Relaxed structures: Pnma LaYO3(100) on F-43m ScNiSb(110)

1 cell of LaYO3(100) on 2 of ScNiSb(110), with [001] along [001]; the film is strained by +3.4% and +1.1% in the plane and −1.7% along its normal. The learned potential PET-MAD placed the film on the substrate, for up to three pairs of terminations. DFT then relaxed up to 6 Å on each side of the interface, with the rest of the substrate held and the rest of the film rigid, and the same atoms of each slab alone.

The interface (12 La, 22 Ni, 36 O, 22 Sb, 22 Sc and 12 Y atoms), relaxed in r2SCAN+rVV10:
126
Lattice="0 6.0657 0 -8.5783 0 0 0 0 53.76" pbc="T T F"
Sb -4.289 3.015 6.794
Sb 0 3.015 6.794
Sc -4.288 6.031 6.996
Sc 0.001 6.031 6.996
Ni -6.434 4.454 7.096
Ni -2.145 4.454 7.096
Sc -6.431 3.027 9.046
Sc -2.142 3.027 9.046
Sb -6.434 0.01 9.076
Sb -2.145 0.01 9.076
Ni -4.289 1.508 9.091
Ni 0 1.508 9.091
Sc -8.576 0.001 11.211
Sc -4.287 0.001 11.211
Sb -4.29 3.034 11.209
Sb -0.001 3.034 11.209
Ni -6.434 4.547 11.211
Ni -2.145 4.547 11.211
Sb -6.434 0 13.337
Sb -2.145 0 13.337
Ni -4.289 1.516 13.337
Ni 0 1.516 13.337
Sc -6.434 3.033 13.337
Sc -2.145 3.033 13.337
Sc -4.289 0 15.482
Sc 0 0 15.482
Sb -4.289 3.033 15.482
Sb 0 3.033 15.482
Ni -6.434 4.549 15.482
Ni -2.145 4.549 15.482
Sb -6.434 0 17.626
Sb -2.145 0 17.626
Ni -4.289 1.516 17.626
Ni 0 1.516 17.626
Sc -6.434 3.033 17.626
Sc -2.145 3.033 17.626
Sc -4.289 0 19.771
Sc 0 0 19.771
Sb -4.289 3.033 19.771
Sb 0 3.033 19.771
Ni -6.434 4.549 19.771
Ni -2.145 4.549 19.771
Sb -6.434 0 21.915
Sb -2.145 0 21.915
Ni -4.289 1.516 21.915
Ni 0 1.516 21.915
Sc -6.434 3.033 21.915
Sc -2.145 3.033 21.915
Sb -4.29 3.029 24.047
Sb 0.001 3.029 24.047
Ni -2.145 4.551 24.04
Ni -6.434 4.551 24.053
Sc -8.573 6.055 24.065
Sc -4.295 6.055 24.065
Sb -6.434 0.024 26.233
Sb -2.145 0.014 26.191
Ni -8.573 1.481 26.153
Ni -4.295 1.481 26.153
Sc -6.434 3.015 26.176
Sc -2.145 3.01 26.174
Ni -2.145 4.396 28.091
Ni -6.435 4.464 28.193
Sb -8.555 2.974 28.351
Sb -4.314 2.974 28.351
Sc -4.231 5.954 28.399
Sc -0.06 5.954 28.401
O -4.019 5.933 30.352
O -0.275 5.933 30.354
La -6.433 5.014 31.173
Y -4.228 1.867 31.365
Y -0.064 1.867 31.366
O -2.146 2.604 31.509
La -2.149 4.869 31.566
O -6.434 1.226 31.695
O -8.012 3.767 32.417
O -4.853 3.768 32.418
O -3.786 0.753 33.196
O -0.5 0.761 33.203
La -6.436 1.974 34.049
O -2.145 4.247 33.959
Y -4.286 4.945 34.311
Y -0.002 4.945 34.307
La -2.148 1.862 34.485
O -6.433 5.704 34.601
O -7.965 3.113 35.454
O -4.905 3.104 35.452
O -3.667 0.088 36.102
O -0.607 0.068 36.111
O -2.144 2.705 36.92
La -6.435 4.854 37.009
Y -8.575 1.916 37.274
Y -4.288 1.916 37.275
La -2.136 5.043 37.536
O -6.432 1.128 37.629
O -7.963 3.764 38.434
O -4.895 3.752 38.441
O -3.679 0.734 39.1
O -0.616 0.713 39.089
O -2.141 4.163 39.905
La -6.426 2.013 39.999
Y -8.576 4.949 40.259
Y -4.286 4.951 40.26
La -2.146 1.819 40.523
O -6.432 5.739 40.615
O -7.965 3.113 41.427
O -4.905 3.104 41.425
O -3.667 0.088 42.075
O -0.607 0.068 42.084
La -6.444 4.866 42.946
O -2.146 2.634 43.049
Y -8.566 1.879 43.274
Y -4.304 1.878 43.276
La -2.142 5.09 43.572
O -6.436 1.131 43.677
O -8.055 3.84 44.294
O -4.839 3.831 44.3
O -3.654 0.565 45.046
O -0.639 0.569 45.05
O -2.145 4.272 45.954
La -6.431 1.775 46.13
Y -8.477 4.728 46.175
Y -4.394 4.728 46.17
La -2.145 1.989 46.29
O -6.434 5.59 46.549
O -8.426 2.689 46.982
O -4.434 2.688 46.982

The strained slab of Pnma LaYO3(100) alone (12 La, 36 O and 12 Y atoms), relaxed in r2SCAN+rVV10:
60
Lattice="0 6.0657 0 -8.5783 0 0 0 0 30.24" pbc="T T F"
O -4.124 5.718 6.912
O -0.167 5.718 6.916
O -2.145 2.536 7.34
La -6.433 5.01 7.61
Y -4.183 1.689 7.711
Y -0.106 1.689 7.713
La -2.146 4.804 7.778
O -6.434 1.235 7.9
O -7.957 3.582 8.84
O -4.907 3.583 8.84
O -3.765 0.781 9.585
O -0.522 0.785 9.591
O -2.144 4.152 10.231
La -6.433 2.029 10.322
Y -4.272 4.898 10.618
Y -0.014 4.898 10.615
O -6.432 5.655 10.814
La -2.147 1.822 10.937
O -7.963 3.101 11.808
O -4.903 3.092 11.806
O -3.666 0.076 12.455
O -0.605 0.056 12.465
O -2.142 2.693 13.274
La -6.433 4.842 13.363
Y -8.573 1.904 13.627
Y -4.286 1.904 13.628
La -2.134 5.031 13.89
O -6.43 1.116 13.982
O -4.894 3.74 14.795
O -7.961 3.752 14.788
O -0.614 0.701 15.443
O -3.678 0.722 15.454
O -2.139 4.151 16.259
La -6.424 2.001 16.353
Y -8.574 4.937 16.613
Y -4.284 4.939 16.613
La -2.144 1.807 16.877
O -6.43 5.727 16.969
O -7.963 3.101 17.781
O -4.903 3.092 17.779
O -3.666 0.076 18.429
O -0.605 0.056 18.438
La -6.442 4.853 19.3
O -2.144 2.622 19.403
Y -8.564 1.867 19.628
Y -4.303 1.866 19.63
La -2.14 5.078 19.926
O -6.435 1.118 20.031
O -8.053 3.828 20.647
O -4.837 3.819 20.654
O -3.653 0.553 21.4
O -0.637 0.556 21.404
O -2.143 4.26 22.308
La -6.429 1.763 22.484
Y -8.475 4.716 22.529
Y -4.393 4.716 22.524
La -2.143 1.977 22.643
O -6.433 5.578 22.903
O -8.425 2.677 23.336
O -4.433 2.676 23.335
